Relaxed structures from a DFT study of one Zn atom on free-standing monolayer h-BN with a six-atom hole (one ring)

They can include metastable forms and reference structures, such as a clean host or a free molecule. Learned potentials proposed many of the starting structures, and made any amorphous part.

A slab (33 B, 33 N and 1 Zn atoms), relaxed in r2SCAN+rVV10:
67
Lattice="14.9964 0 0 -7.4982 12.9873 0 0 0 14" pbc="T T F"
Zn 1.127 0.05 0.039
N 3.751 0.733 0.037
N 6.243 0.724 0.028
N 8.733 0.72 0.02
N 11.229 0.703 0.013
B 4.994 1.447 0.032
B 7.48 1.442 0.023
B 9.951 1.448 0.015
B 2.526 1.485 0.041
B 12.194 1.631 0.008
N -0.038 2.857 0.014
N 2.484 2.892 0.034
N 4.984 2.889 0.029
N 7.482 2.887 0.019
N 9.977 2.892 0.011
N 12.486 2.933 0.005
B -1.176 3.616 0.011
B 1.164 3.567 0.024
B 3.723 3.608 0.03
B 6.225 3.603 0.023
B 8.72 3.609 0.014
B 11.207 3.648 0.008
N 1.226 5.05 0.024
N 6.228 5.048 0.019
N -1.267 5.074 0.016
N 3.728 5.051 0.025
N 8.73 5.051 0.012
N 11.228 5.069 0.01
B -2.499 5.786 0.014
B -0.01 5.78 0.021
B 2.465 5.766 0.025
B 4.967 5.758 0.021
B 7.474 5.755 0.015
B 9.98 5.773 0.011
N -2.514 7.228 0.018
N -0.015 7.228 0.023
N 2.479 7.218 0.024
N 4.968 7.205 0.02
N 7.479 7.206 0.014
N 9.987 7.215 0.012
B -3.752 7.95 0.017
B -1.258 7.947 0.022
B 1.231 7.943 0.024
B 3.716 7.946 0.022
B 6.205 7.886 0.018
B 8.744 7.892 0.013
N -3.759 9.386 0.021
N -1.262 9.388 0.025
N 1.232 9.385 0.025
N 3.729 9.384 0.022
N 6.193 9.364 0.019
N 8.76 9.375 0.014
B 7.471 9.726 0.016
B -2.507 10.112 0.025
B -0.012 10.106 0.026
B 2.481 10.104 0.023
B -4.978 10.158 0.021
B 4.947 10.184 0.02
N -5.038 11.546 0.027
N -0.009 11.549 0.026
N 2.498 11.545 0.021
N -2.516 11.55 0.029
N 5.045 11.567 0.019
B 3.808 12.201 0.018
B -3.792 12.256 0.032
B -1.264 12.267 0.028
B 1.248 12.256 0.023

A slab (33 B, 33 N and 1 Zn atoms), relaxed in r2SCAN+rVV10:
67
Lattice="14.9964 0 0 -7.4982 12.9873 0 0 0 14" pbc="T T F"
N 3.755 0.722 7.008
N 6.247 0.72 6.998
N 8.733 0.717 7.002
N 11.215 0.698 7.01
Zn 0.616 0.968 7.038
B 4.995 1.437 7.005
B 7.479 1.439 7
B 9.941 1.448 7.005
B 2.558 1.462 7.028
B 12.167 1.625 7.01
N -0.009 2.869 7.02
N 2.519 2.899 7.023
N 5.003 2.889 7.009
N 7.495 2.887 7
N 9.989 2.891 7
N 12.508 2.916 7.008
B -1.181 3.614 7.009
B 1.229 3.592 7.019
B 3.759 3.619 7.013
B 6.242 3.606 7.002
B 8.73 3.613 6.997
B 11.215 3.644 7
N -1.241 5.056 7
N 1.255 5.051 7.01
N 3.757 5.061 7.009
N 6.25 5.053 6.999
N 8.748 5.052 6.991
N 11.251 5.059 6.992
B -2.481 5.78 6.992
B 0.014 5.778 7.002
B 2.502 5.776 7.008
B 4.998 5.774 7.003
B 7.494 5.764 6.991
B 9.998 5.773 6.986
N -2.487 7.213 6.985
N 0.01 7.217 6.996
N 2.508 7.222 7.004
N 4.999 7.22 7
N 7.502 7.212 6.984
N 10.012 7.206 6.976
B -3.728 7.947 6.977
B -1.236 7.941 6.988
B 1.256 7.941 7
B 6.238 7.911 6.992
B 8.771 7.898 6.973
B 3.748 7.957 7.003
N -3.729 9.371 6.972
N -1.237 9.377 6.987
N 1.255 9.379 6.999
N 3.758 9.395 7.003
N 6.232 9.39 6.992
N 8.792 9.363 6.962
B 7.518 9.761 6.976
B -2.489 10.106 6.981
B 0.005 10.099 6.994
B 2.502 10.101 7.003
B -4.946 10.178 6.965
B 4.98 10.201 7.002
N -5.034 11.543 6.966
N -2.503 11.542 6.987
N 0.001 11.542 6.996
N 2.502 11.541 7.005
N 5.05 11.59 7.007
B -3.818 12.229 6.986
B 1.25 12.249 7.002
B 3.804 12.196 7.008
B -1.264 12.256 6.994

A slab (33 B and 33 N atoms), relaxed in r2SCAN+rVV10:
66
Lattice="14.9964 0 0 -7.4982 12.9873 0 0 0 14" pbc="T T F"
N 3.746 0.697 7.016
N 6.235 0.717 7.015
N 8.721 0.717 7.005
N 11.211 0.697 6.988
B 5.013 1.443 7.015
B 7.478 1.439 7.007
B 9.943 1.443 6.994
B 2.766 1.609 7.014
B 12.19 1.609 6.986
N -0.02 2.839 7.006
N 2.466 2.913 7.015
N 4.982 2.888 7.011
N 7.478 2.885 7
N 9.974 2.888 6.988
N 12.49 2.913 6.986
B -1.173 3.593 6.998
B 1.133 3.593 7.011
B 3.746 3.637 7.012
B 6.234 3.611 7.003
B 8.722 3.611 6.991
B 11.21 3.637 6.986
N -1.265 5.055 7.002
N 1.225 5.055 7.014
N 3.729 5.059 7.011
N 6.228 5.05 6.997
N 8.728 5.05 6.985
N 11.228 5.059 6.987
B -2.501 5.776 6.996
B -0.02 5.778 7.012
B 2.461 5.776 7.014
B 4.976 5.774 7.002
B 7.478 5.765 6.988
B 9.981 5.774 6.984
N -2.516 7.217 7.001
N -0.02 7.22 7.018
N 2.477 7.217 7.017
N 4.972 7.211 6.998
N 7.478 7.211 6.981
N 9.985 7.211 6.983
B -1.264 7.939 7.013
B 1.225 7.939 7.021
B 6.211 7.906 6.987
B 8.745 7.906 6.979
B -3.756 7.95 6.993
B 3.717 7.95 7.007
N -3.763 9.381 6.998
N -1.265 9.377 7.018
N 1.226 9.377 7.024
N 3.723 9.381 7.005
N 6.199 9.377 6.983
N 8.758 9.377 6.976
B 7.478 9.769 6.978
B -2.514 10.098 7.01
B -0.02 10.095 7.022
B 2.474 10.098 7.013
B -4.983 10.191 6.991
B 4.943 10.192 6.99
N -2.518 11.538 7.014
N -0.02 11.541 7.02
N 2.478 11.538 7.008
N -5.06 11.567 6.999
N 5.02 11.568 6.983
B -3.829 12.189 7.01
B -1.275 12.247 7.017
B 1.236 12.248 7.012
B 3.79 12.189 6.993
